Relaxed structures from a DFT study of a Si dangling bond (backed by two Si and one O) near the interface of SiO2 on Si(001)

They can include metastable forms and reference structures, such as a clean host or a free molecule. Learned potentials proposed many of the starting structures, and made any amorphous part.

A reaction's end (H8O86Si166), relaxed in HSE06:
260
Lattice="12.1738 0 0 0 12.1738 0 -0.3008 0.1299 29.8115" pbc="T T T"
O 0.97 8.33 0.032
O 5.982 6.081 0.13
Si 9.371 11.263 0.133
O 3.823 1.378 0.251
Si 2.464 8.955 0.419
O 10.434 10.115 0.513
Si 2.271 0.924 0.567
Si 4.492 5.56 0.647
Si 5.301 1.917 0.72
Si 7.468 6.626 0.695
Si 11.728 7.685 0.655
Si 7.13 10.571 0.656
Si 11.911 3.913 0.767
Si 9.566 3.296 0.927
O 9.87 0.329 1.023
Si 2.33 10.982 1.704
Si 3.523 7.344 1.836
Si 6.122 0.078 1.95
Si 10.915 9.439 1.946
Si 1.122 2.436 1.972
Si 12.105 5.877 2.005
Si 7.211 8.595 1.955
Si 4.827 3.741 2.077
Si 8.419 4.977 2.061
Si 9.663 1.403 2.24
Si 0.524 10.418 3.185
Si 4.18 11.56 3.163
Si 2.927 3.145 3.328
Si 1.772 6.645 3.273
Si 5.329 8.013 3.254
Si 9.046 9.095 3.35
Si 6.645 4.288 3.424
Si 10.254 5.562 3.407
Si 7.81 0.691 3.455
Si 11.588 1.782 3.464
Si 3.55 1.223 4.571
Si 1.132 8.55 4.557
Si 4.755 9.805 4.643
Si 10.881 3.68 4.702
Si 2.369 4.921 4.733
Si 5.994 6.183 4.652
Si 8.446 10.963 4.685
Si -0.045 12.11 4.738
Si 7.206 2.486 4.801
Si 9.657 7.348 4.778
Si 1.784 0.612 6.025
Si 5.333 1.836 6.028
Si 4.205 5.532 6.047
Si 11.528 7.974 6.03
Si 2.934 9.158 5.984
Si 6.597 10.369 6.022
Si 9.068 3.076 6.085
Si 0.524 4.308 6.053
Si 7.802 6.739 6.068
Si 10.264 11.558 6.058
Si 9.67 1.232 7.402
Si 1.144 2.457 7.371
Si 4.777 3.678 7.385
Si 8.43 4.906 7.417
Si -0.071 6.136 7.396
Si 3.569 7.355 7.385
Si 7.206 8.561 7.416
Si 10.881 9.758 7.426
Si 2.359 10.969 7.386
Si 5.986 12.197 7.383
Si 7.823 0.64 8.734
Si 11.495 1.86 8.743
Si 2.957 3.08 8.74
Si 10.271 5.524 8.749
Si 1.754 6.727 8.749
Si 4.173 11.575 8.749
Si 6.601 4.273 8.758
Si 5.389 7.94 8.771
Si 9.043 9.145 8.775
Si 0.532 10.397 8.76
Si -0.076 0.057 10.115
Si 3.56 1.248 10.09
Si 7.232 2.46 10.111
Si 10.897 3.694 10.103
Si 2.372 4.899 10.109
Si 5.986 6.093 10.13
Si 9.636 7.305 10.133
Si 1.122 8.55 10.09
Si 4.784 9.768 10.115
Si 8.434 10.999 10.098
Si 5.39 1.847 11.441
Si 2.947 9.138 11.436
Si 1.744 0.664 11.477
Si 9.061 3.103 11.459
Si 0.566 4.276 11.466
Si 4.169 5.494 11.514
Si 7.814 6.676 11.503
Si 11.478 7.926 11.451
Si 6.609 10.399 11.455
Si 10.257 11.629 11.45
Si 9.677 1.299 12.815
Si 4.803 3.638 12.843
Si -0.036 6.101 12.8
Si 3.53 7.346 12.843
Si 7.185 8.549 12.774
Si 10.83 9.768 12.757
Si 2.329 10.962 12.757
Si 5.995 12.226 12.819
Si 1.184 2.485 12.886
Si 8.442 4.861 12.911
Si 5.371 7.979 14.15
Si 8.986 9.201 14.102
Si 0.499 10.323 14.076
Si 4.138 11.555 14.115
Si 7.825 0.752 14.152
Si 11.493 1.902 14.203
Si 10.353 5.507 14.172
Si 1.735 6.694 14.236
Si 3.047 3.013 14.28
Si 6.574 4.223 14.272
Si 9.715 7.4 15.41
Si 8.368 11.068 15.42
Si -0.102 12.149 15.405
Si 5.973 6.165 15.475
Si 1.054 8.544 15.541
Si 4.771 9.786 15.526
Si 3.587 1.098 15.613
Si 10.921 3.712 15.627
Si 2.501 4.894 15.593
Si 7.143 2.391 15.742
Si 7.941 6.597 16.633
Si 10.28 11.428 16.705
Si 1.775 0.096 16.792
Si 2.835 9.351 16.801
Si 6.436 10.928 16.753
Si 8.883 3.56 16.876
Si 0.682 4.316 16.92
Si 11.25 8.45 16.857
Si 5.529 1.041 16.988
Si 4.306 5.572 17.001
O 8.29 5.071 17.106
O 10.732 9.943 17.22
O 2.327 10.817 17.302
O 0.398 5.763 17.605
H 4.795 4.346 17.697
H 10.04 0.128 17.883
O 7.848 7.634 17.888
O 3.083 8.418 18.138
O 6.874 10.158 18.147
O 1.266 0.756 18.189
O 1.052 3.334 18.169
O 9.215 3.115 18.417
O 11.34 7.833 18.366
Si 4.152 7.298 18.64
Si 11.702 6.341 18.833
Si 7.03 8.682 18.795
O 5.545 8.069 18.948
Si 1.584 2.082 19.035
O 10.364 5.468 18.984
Si 4.602 1.328 19.202
O 3.194 2.175 19.234
Si 9.661 4.15 19.589
O 4.318 12.012 19.815
H 11.628 10.041 19.971
O 3.725 6.718 20.119
O 5.626 2.11 20.184
O 0.4 6.339 20.17
O 7.835 8.836 20.182
O 0.775 1.973 20.433
O 8.402 4.641 20.444
H 11.784 10.639 20.386
O 10.754 3.406 20.477
H 2.131 10.999 20.613
O 6.079 5.738 20.8
O 10.582 0.874 21.144
O 7.997 1.471 21.097
H 2.402 7.957 21.073
O 8.704 11.153 21.14
Si 3.462 11.39 21.07
Si 11.53 2.196 21.174
Si 4.705 6.358 21.382
Si 6.543 2.024 21.511
Si 7.266 4.924 21.528
Si 8.119 9.697 21.521
Si 9.106 0.442 21.664
Si 0.535 6.952 21.653
O 1.709 8.052 21.731
O 4.214 10.108 21.704
O 6.709 3.518 22.103
O 11.322 7.65 22.063
O 3.346 0.356 22.216
O 5.039 7.698 22.204
O 4.006 5.232 22.3
O 6.723 9.796 22.313
O 9.196 9.025 22.494
O 5.854 1.082 22.643
O 0.796 5.689 22.627
Si 5.235 9.252 22.599
O 11.773 2.658 22.703
O 7.769 5.816 22.78
Si 4.332 1.141 23.219
O 3.895 2.688 23.178
O 9.971 4.575 23.208
Si 10.382 8.236 23.219
O 9.037 0.532 23.279
Si 3.88 4.239 23.57
Si 11.007 3.514 23.843
Si 8.953 5.644 23.869
O 9.722 7.04 24.095
Si 1.084 5.315 24.161
O 11.264 9.15 24.227
O 4.997 9.418 24.199
O 2.465 4.517 24.276
O 11.304 0.245 24.481
Si 9.855 0.939 24.602
O 4.24 0.462 24.692
O 10.109 2.526 24.746
O -0.078 4.326 24.715
O 5.047 4.528 24.659
O 1.146 6.67 25.02
O 1.697 11.999 24.977
O 4.803 7.056 25.162
O 8.405 5.109 25.282
Si 5.435 8.509 25.47
O 7.058 8.504 25.634
Si 0.224 12.155 25.625
Si 11.177 9.371 25.837
Si 3.085 12.281 25.772
O 9.072 0.457 25.907
Si 4.948 5.611 25.858
O 9.59 9.414 26.119
O -0.245 10.742 26.299
Si 1.127 7.371 26.471
O 2.263 8.521 26.51
O 0.321 1.303 26.596
O 11.873 8.129 26.627
Si 8.075 9.27 26.641
O 2.912 1.393 26.748
O 6.284 5.728 26.742
O 3.303 11.008 26.735
Si 7.757 5.074 26.753
O 3.688 5.216 26.766
O 7.473 10.761 26.831
O 4.811 8.988 26.888
O 7.47 3.557 27.209
Si 8.294 12.104 27.198
Si 3.316 9.484 27.264
Si 1.563 1.923 27.479
O 1.755 3.543 27.636
O 1.399 6.199 27.573
O 7.292 1.045 27.775
Si 2.488 4.999 27.813
O 8.725 5.887 27.77
O 8.168 8.478 28.044
Si 7.295 2.521 28.427
O 9.331 11.732 28.379
Si 8.738 7.158 28.807
O 1.285 1.213 28.909
O 3.007 9.391 28.852
H -0.167 4.276 29.168
H 6.041 10.486 29.227
O 5.901 2.596 29.263
O 3.171 5.173 29.273
O 10.263 7.428 29.347
O 8.56 2.819 29.378

A reaction's end (H8O86Si166), relaxed in HSE06:
260
Lattice="12.1738 0 0 0 12.1738 0 -0.3008 0.1299 29.8115" pbc="T T T"
O 0.97 8.333 0.033
O 5.983 6.083 0.132
Si 9.371 11.265 0.133
O 3.823 1.38 0.252
Si 2.465 8.957 0.419
O 10.433 10.117 0.513
Si 2.271 0.927 0.567
Si 5.301 1.919 0.722
Si 4.494 5.561 0.65
Si 7.468 6.628 0.697
Si 11.729 7.688 0.655
Si 7.13 10.573 0.655
Si 11.912 3.915 0.767
Si 9.566 3.299 0.927
O 9.871 0.331 1.023
Si 2.33 10.985 1.703
Si 3.523 7.346 1.837
Si 10.915 9.441 1.946
Si 6.122 0.08 1.95
Si 1.122 2.438 1.973
Si 12.105 5.879 2.006
Si 7.21 8.598 1.956
Si 4.828 3.742 2.08
Si 8.419 4.979 2.062
Si 9.664 1.405 2.24
Si 0.525 10.419 3.184
Si 4.18 11.562 3.163
Si 2.927 3.147 3.329
Si 1.772 6.647 3.274
Si 5.328 8.015 3.255
Si 9.046 9.097 3.349
Si 6.646 4.29 3.426
Si 10.254 5.564 3.408
Si 7.81 0.693 3.455
Si 11.588 1.784 3.464
Si 3.551 1.225 4.571
Si 1.131 8.552 4.557
Si 4.754 9.806 4.643
Si 10.882 3.682 4.702
Si 2.369 4.923 4.734
Si 5.994 6.185 4.653
Si 8.445 10.964 4.684
Si -0.044 12.111 4.736
Si 7.207 2.488 4.801
Si 9.655 7.35 4.778
Si 1.785 0.614 6.024
Si 5.334 1.838 6.028
Si 4.205 5.534 6.049
Si 11.526 7.976 6.03
Si 2.932 9.16 5.984
Si 6.596 10.371 6.02
Si 9.07 3.078 6.085
Si 0.524 4.309 6.053
Si 7.801 6.742 6.069
Si 10.264 11.559 6.055
Si 9.67 1.232 7.399
Si 1.145 2.457 7.371
Si 4.779 3.679 7.386
Si 8.432 4.907 7.415
Si -0.073 6.138 7.394
Si 3.566 7.358 7.385
Si 7.204 8.565 7.417
Si 10.88 9.76 7.424
Si 2.358 10.971 7.386
Si 5.985 12.197 7.383
Si 7.823 0.638 8.731
Si 11.494 1.859 8.741
Si 2.958 3.078 8.739
Si 10.271 5.525 8.75
Si 1.75 6.73 8.748
Si 6.604 4.274 8.756
Si 5.386 7.945 8.771
Si 9.043 9.149 8.774
Si 0.529 10.402 8.758
Si 4.172 11.577 8.75
Si -0.08 0.059 10.117
Si 3.559 1.247 10.094
Si 7.231 2.456 10.106
Si 10.893 3.691 10.1
Si 2.368 4.899 10.102
Si 5.989 6.097 10.123
Si 9.637 7.31 10.132
Si 1.12 8.556 10.086
Si 4.782 9.772 10.12
Si 8.436 11.002 10.1
Si 5.394 1.846 11.441
Si 2.939 9.145 11.437
Si 1.739 0.663 11.479
Si 9.058 3.094 11.457
Si 0.564 4.27 11.459
Si 4.168 5.496 11.497
Si 7.814 6.686 11.498
Si 11.477 7.936 11.451
Si 6.611 10.402 11.458
Si 10.256 11.632 11.458
Si 9.673 1.298 12.828
Si 4.793 3.641 12.828
Si -0.032 6.102 12.78
Si 3.537 7.346 12.825
Si 7.197 8.559 12.781
Si 10.832 9.774 12.769
Si 2.319 10.965 12.768
Si 5.998 12.227 12.827
Si 1.174 2.481 12.889
Si 8.432 4.859 12.89
Si 10.348 5.504 14.133
Si 5.371 7.991 14.138
Si 8.992 9.215 14.123
Si 0.493 10.327 14.102
Si 4.135 11.558 14.115
Si 7.822 0.753 14.174
Si 11.489 1.903 14.222
Si 1.751 6.675 14.21
Si 3.045 3.004 14.27
Si 6.556 4.242 14.25
Si 9.719 7.375 15.381
Si 5.965 6.18 15.463
Si 1.083 8.51 15.517
Si 4.778 9.792 15.522
Si 8.38 11.077 15.47
Si -0.115 12.151 15.45
Si 3.582 1.097 15.614
Si 10.899 3.743 15.614
Si 2.502 4.881 15.58
Si 7.117 2.432 15.727
H 9.57 1.347 16.338
Si 7.931 6.631 16.615
Si 1.783 0.081 16.805
Si 11.294 8.35 16.822
Si 2.847 9.331 16.79
Si 6.424 10.946 16.767
Si 10.307 11.349 16.784
Si 8.847 3.617 16.867
Si 0.68 4.296 16.901
Si 5.523 1.061 16.986
Si 4.306 5.563 16.989
H 9.735 1.355 17.075
O 8.259 5.12 17.141
O 10.777 9.839 17.137
O 2.326 10.791 17.287
O 0.441 5.726 17.632
H 4.81 4.335 17.672
O 7.852 7.709 17.836
O 1.032 3.271 18.12
O 3.095 8.405 18.132
H 10.127 11.998 18.105
O 1.306 0.707 18.229
O 6.824 10.189 18.18
O 9.172 3.142 18.407
O 11.375 7.791 18.353
Si 4.157 7.28 18.637
Si 11.726 6.308 18.843
Si 7.019 8.701 18.789
O 5.555 8.04 18.946
Si 1.588 2.066 19.034
O 10.378 5.45 18.979
Si 4.598 1.342 19.203
O 3.195 2.199 19.24
Si 9.649 4.151 19.588
O 4.304 12.026 19.81
O 3.725 6.707 20.117
O 5.63 2.113 20.187
O 0.405 6.309 20.19
O 7.835 8.832 20.174
O 0.774 1.979 20.43
O 10.731 3.378 20.462
O 8.409 4.662 20.456
H 2.126 11.001 20.617
O 6.075 5.73 20.812
O 10.589 0.856 21.145
O 8.001 1.459 21.096
H 2.404 7.944 21.061
O 8.713 11.141 21.133
Si 3.457 11.396 21.068
Si 11.526 2.187 21.169
Si 4.699 6.354 21.386
Si 6.549 2.019 21.513
Si 7.267 4.924 21.539
Si 8.12 9.689 21.515
Si 9.111 0.43 21.663
Si 0.54 6.947 21.662
O 1.714 8.049 21.72
O 4.217 10.115 21.697
O 6.724 3.511 22.107
O 11.33 7.655 22.066
O 3.345 0.359 22.218
O 5.032 7.701 22.2
O 3.998 5.235 22.31
O 6.724 9.791 22.306
O 9.196 9.015 22.488
O 5.856 1.078 22.643
O 0.798 5.691 22.644
Si 5.234 9.253 22.593
O 11.766 2.661 22.695
O 7.763 5.818 22.794
Si 4.333 1.141 23.219
O 3.9 2.689 23.18
O 9.97 4.58 23.206
Si 10.384 8.236 23.22
O 9.037 0.517 23.278
Si 3.877 4.238 23.577
Si 11.002 3.512 23.838
Si 8.953 5.646 23.874
O 9.726 7.04 24.098
Si 1.082 5.308 24.175
O 11.263 9.153 24.229
O 4.997 9.421 24.193
O 2.462 4.507 24.288
O 11.305 0.248 24.482
Si 9.852 0.935 24.599
O 4.241 0.462 24.693
O 10.099 2.523 24.735
O -0.083 4.317 24.718
O 5.045 4.529 24.665
O 1.144 6.661 25.035
O 1.697 12.002 24.978
O 4.806 7.059 25.158
O 8.411 5.11 25.288
Si 5.435 8.513 25.465
O 7.058 8.508 25.631
Si 0.224 12.158 25.626
Si 11.176 9.374 25.839
Si 3.086 12.283 25.773
O 9.071 0.456 25.906
Si 4.949 5.616 25.86
O 9.589 9.418 26.121
O -0.245 10.745 26.3
Si 1.125 7.373 26.48
O 2.261 8.522 26.513
O 0.322 1.307 26.596
O 11.872 8.132 26.63
Si 8.075 9.272 26.642
O 2.913 1.396 26.748
O 6.286 5.733 26.742
O 3.302 11.01 26.737
Si 7.758 5.075 26.757
O 3.687 5.228 26.77
O 7.471 10.763 26.833
O 4.811 8.991 26.884
O 7.467 3.559 27.212
Si 8.293 12.105 27.199
Si 3.316 9.486 27.264
Si 1.565 1.927 27.479
O 1.757 3.547 27.636
O 1.399 6.204 27.587
O 7.292 1.047 27.775
Si 2.489 5.003 27.817
O 8.725 5.887 27.776
O 8.167 8.478 28.044
Si 7.295 2.522 28.428
O 9.332 11.735 28.379
Si 8.738 7.16 28.809
O 1.286 1.218 28.909
O 3.009 9.391 28.853
H -0.166 4.278 29.168
H 6.041 10.488 29.227
O 5.902 2.597 29.265
O 3.174 5.171 29.277
O 10.263 7.431 29.347
O 8.56 2.82 29.378

A reaction's end (H8O86Si166), relaxed in r2SCAN:
260
Lattice="12.1738 0 0 0 12.1738 0 -0.3008 0.1299 29.8115" pbc="T T T"
O 0.974 8.327 0
O 5.979 6.071 0.101
Si 9.366 11.25 0.109
O 3.818 1.389 0.211
Si 2.469 8.951 0.404
Si 2.267 0.924 0.538
O 10.425 10.09 0.477
Si 4.491 5.553 0.637
Si 11.735 7.678 0.631
Si 7.122 10.567 0.627
Si 5.296 1.923 0.697
Si 11.915 3.91 0.73
Si 7.468 6.618 0.67
Si 9.567 3.285 0.891
O 9.885 0.306 1.011
Si 2.329 10.983 1.68
Si 3.525 7.341 1.824
Si 6.12 0.08 1.923
Si 1.122 2.435 1.948
Si 7.21 8.589 1.931
Si 10.915 9.432 1.922
Si 8.42 4.966 2.033
Si 12.109 5.869 1.982
Si 4.828 3.737 2.069
Si 9.668 1.395 2.217
Si 4.18 11.561 3.146
Si 5.332 8.01 3.241
Si 0.521 10.418 3.163
Si 2.925 3.141 3.315
Si 1.771 6.641 3.259
Si 9.046 9.094 3.33
Si 7.811 0.69 3.433
Si 11.588 1.783 3.448
Si 6.649 4.285 3.41
Si 10.254 5.556 3.386
Si 1.13 8.55 4.543
Si 3.55 1.221 4.562
Si 5.998 6.18 4.643
Si 4.757 9.805 4.629
Si 10.881 3.679 4.694
Si 2.369 4.918 4.723
Si 8.447 10.962 4.67
Si -0.044 12.11 4.723
Si 7.209 2.482 4.788
Si 9.657 7.344 4.76
Si 1.784 0.61 6.019
Si 5.336 1.835 6.022
Si 0.525 4.307 6.048
Si 4.206 5.53 6.04
Si 11.526 7.972 6.02
Si 2.934 9.157 5.973
Si 6.599 10.37 6.012
Si 10.265 11.557 6.047
Si 9.069 3.073 6.079
Si 7.805 6.737 6.06
Si 9.672 1.229 7.399
Si 1.146 2.455 7.37
Si 4.779 3.677 7.383
Si 8.432 4.904 7.415
Si -0.07 6.136 7.393
Si 3.57 7.355 7.38
Si 7.208 8.56 7.411
Si 10.882 9.757 7.42
Si 2.36 10.966 7.383
Si 5.988 12.195 7.38
Si 7.825 0.638 8.736
Si 11.497 1.858 8.746
Si 2.959 3.079 8.742
Si 6.602 4.273 8.76
Si 10.272 5.523 8.751
Si 1.755 6.727 8.75
Si 5.391 7.94 8.77
Si 9.045 9.145 8.774
Si 0.533 10.394 8.76
Si 4.174 11.573 8.75
Si -0.074 0.053 10.12
Si 3.563 1.246 10.095
Si 7.234 2.459 10.116
Si 10.898 3.693 10.109
Si 2.373 4.899 10.115
Si 5.988 6.094 10.135
Si 9.638 7.305 10.138
Si 1.124 8.549 10.096
Si 4.786 9.766 10.12
Si 8.436 10.998 10.104
Si 5.392 1.846 11.45
Si 2.949 9.138 11.448
Si 1.747 0.661 11.486
Si 9.063 3.103 11.469
Si 0.568 4.277 11.476
Si 4.171 5.495 11.524
Si 7.815 6.679 11.512
Si 11.479 7.926 11.462
Si 6.611 10.396 11.467
Si 10.259 11.626 11.46
Si 9.68 1.298 12.826
Si -0.033 6.101 12.816
Si 7.188 8.549 12.794
Si 10.832 9.767 12.774
Si 2.333 10.961 12.775
Si 5.995 12.224 12.834
Si 1.186 2.484 12.897
Si 4.807 3.638 12.855
Si 8.445 4.864 12.922
Si 3.533 7.347 12.86
Si 8.99 9.197 14.127
Si 0.5 10.325 14.097
Si 4.14 11.553 14.14
Si 7.829 0.748 14.166
Si 11.496 1.902 14.218
Si 10.355 5.509 14.192
Si 5.373 7.979 14.174
Si 3.051 3.011 14.293
Si 6.579 4.226 14.286
Si 1.737 6.695 14.257
Si 9.719 7.398 15.442
Si 8.368 11.067 15.444
Si -0.1 12.153 15.427
Si 5.977 6.164 15.5
Si 3.59 1.102 15.637
Si 10.924 3.711 15.645
Si 2.506 4.89 15.611
Si 1.052 8.545 15.566
Si 4.774 9.783 15.561
Si 7.152 2.393 15.756
Si 7.943 6.591 16.663
Si 10.279 11.438 16.731
Si 1.774 0.105 16.819
Si 2.829 9.354 16.831
Si 6.441 10.929 16.788
Si 8.892 3.554 16.899
Si 0.684 4.322 16.937
Si 11.251 8.458 16.891
Si 5.54 1.051 17.007
Si 4.306 5.573 17.029
O 8.293 5.065 17.146
O 10.728 9.953 17.258
O 2.322 10.823 17.336
O 0.403 5.782 17.604
H 4.797 4.349 17.732
H 10.037 0.145 17.905
O 7.846 7.625 17.923
O 1.26 0.767 18.215
O 1.041 3.355 18.207
O 3.065 8.425 18.176
O 6.889 10.162 18.185
O 9.238 3.103 18.439
O 11.349 7.845 18.404
Si 4.142 7.302 18.666
Si 11.716 6.345 18.849
Si 7.028 8.679 18.826
O 10.375 5.471 18.996
O 5.535 8.08 18.976
Si 1.585 2.096 19.059
Si 4.613 1.354 19.209
O 3.197 2.191 19.248
Si 9.672 4.152 19.606
O 4.345 12.026 19.809
H 11.562 9.992 20.009
O 3.711 6.718 20.144
O 5.623 2.151 20.198
O 0.431 6.328 20.178
O 7.834 8.819 20.217
O 8.4 4.644 20.444
H 11.71 10.59 20.425
O 0.79 1.982 20.466
O 10.766 3.425 20.51
H 2.149 11.008 20.578
O 6.066 5.726 20.8
O 10.591 0.88 21.147
O 8.006 1.491 21.077
H 2.405 7.976 21.105
O 8.701 11.161 21.127
Si 3.475 11.394 21.051
Si 11.539 2.204 21.198
Si 4.701 6.359 21.4
Si 6.554 2.041 21.517
Si 7.267 4.933 21.533
Si 8.126 9.706 21.538
Si 9.106 0.452 21.651
Si 0.547 6.929 21.671
O 4.221 10.103 21.681
O 1.724 8.028 21.783
O 6.726 3.527 22.134
O 11.322 7.627 22.063
O 3.352 0.355 22.203
O 5.063 7.703 22.209
O 4 5.244 22.333
O 6.732 9.818 22.337
O 9.215 9.047 22.512
O 5.869 1.077 22.635
O 0.789 5.657 22.641
Si 5.241 9.261 22.597
O 11.777 2.654 22.733
O 7.776 5.852 22.767
Si 4.342 1.136 23.208
O 3.904 2.685 23.171
O 9.969 4.582 23.205
Si 10.399 8.237 23.224
O 9.02 0.541 23.267
Si 3.878 4.231 23.59
Si 10.996 3.517 23.86
Si 8.953 5.659 23.863
O 9.733 7.048 24.111
Si 1.079 5.3 24.182
O 11.299 9.149 24.223
O 4.979 9.432 24.195
O 2.458 4.491 24.302
O 11.294 0.242 24.458
Si 9.843 0.939 24.591
O 4.25 0.45 24.68
O -0.095 4.327 24.747
O 5.047 4.51 24.683
O 10.089 2.527 24.755
O 1.144 6.667 25.025
O 1.698 11.998 24.956
O 4.805 7.052 25.13
O 8.384 5.113 25.264
Si 5.435 8.506 25.45
O 7.062 8.491 25.598
Si 0.221 12.162 25.601
Si 11.183 9.38 25.831
Si 3.088 12.277 25.755
O 9.06 0.445 25.892
Si 4.946 5.62 25.86
O 9.589 9.429 26.088
O -0.242 10.754 26.297
Si 1.12 7.376 26.475
O 2.264 8.522 26.499
O 0.315 1.321 26.56
O 11.866 8.137 26.635
Si 8.074 9.263 26.612
O 2.912 1.396 26.726
Si 7.748 5.073 26.742
O 3.311 11.005 26.723
O 3.675 5.254 26.768
O 6.28 5.746 26.753
O 7.454 10.748 26.811
O 4.821 8.974 26.879
O 7.457 3.55 27.18
Si 8.275 12.092 27.18
Si 3.325 9.48 27.252
Si 1.559 1.929 27.452
O 1.751 3.549 27.613
O 1.382 6.208 27.588
O 7.267 1.032 27.756
Si 2.476 5.007 27.811
O 8.734 5.871 27.757
O 8.174 8.468 28.015
Si 7.285 2.513 28.4
O 9.324 11.727 28.356
Si 8.742 7.15 28.787
O 3.022 9.385 28.842
O 1.274 1.21 28.88
H -0.158 4.279 29.133
O 5.893 2.612 29.24
H 6.034 10.48 29.196
O 8.562 2.793 29.344
O 3.159 5.156 29.275
O 10.272 7.421 29.319
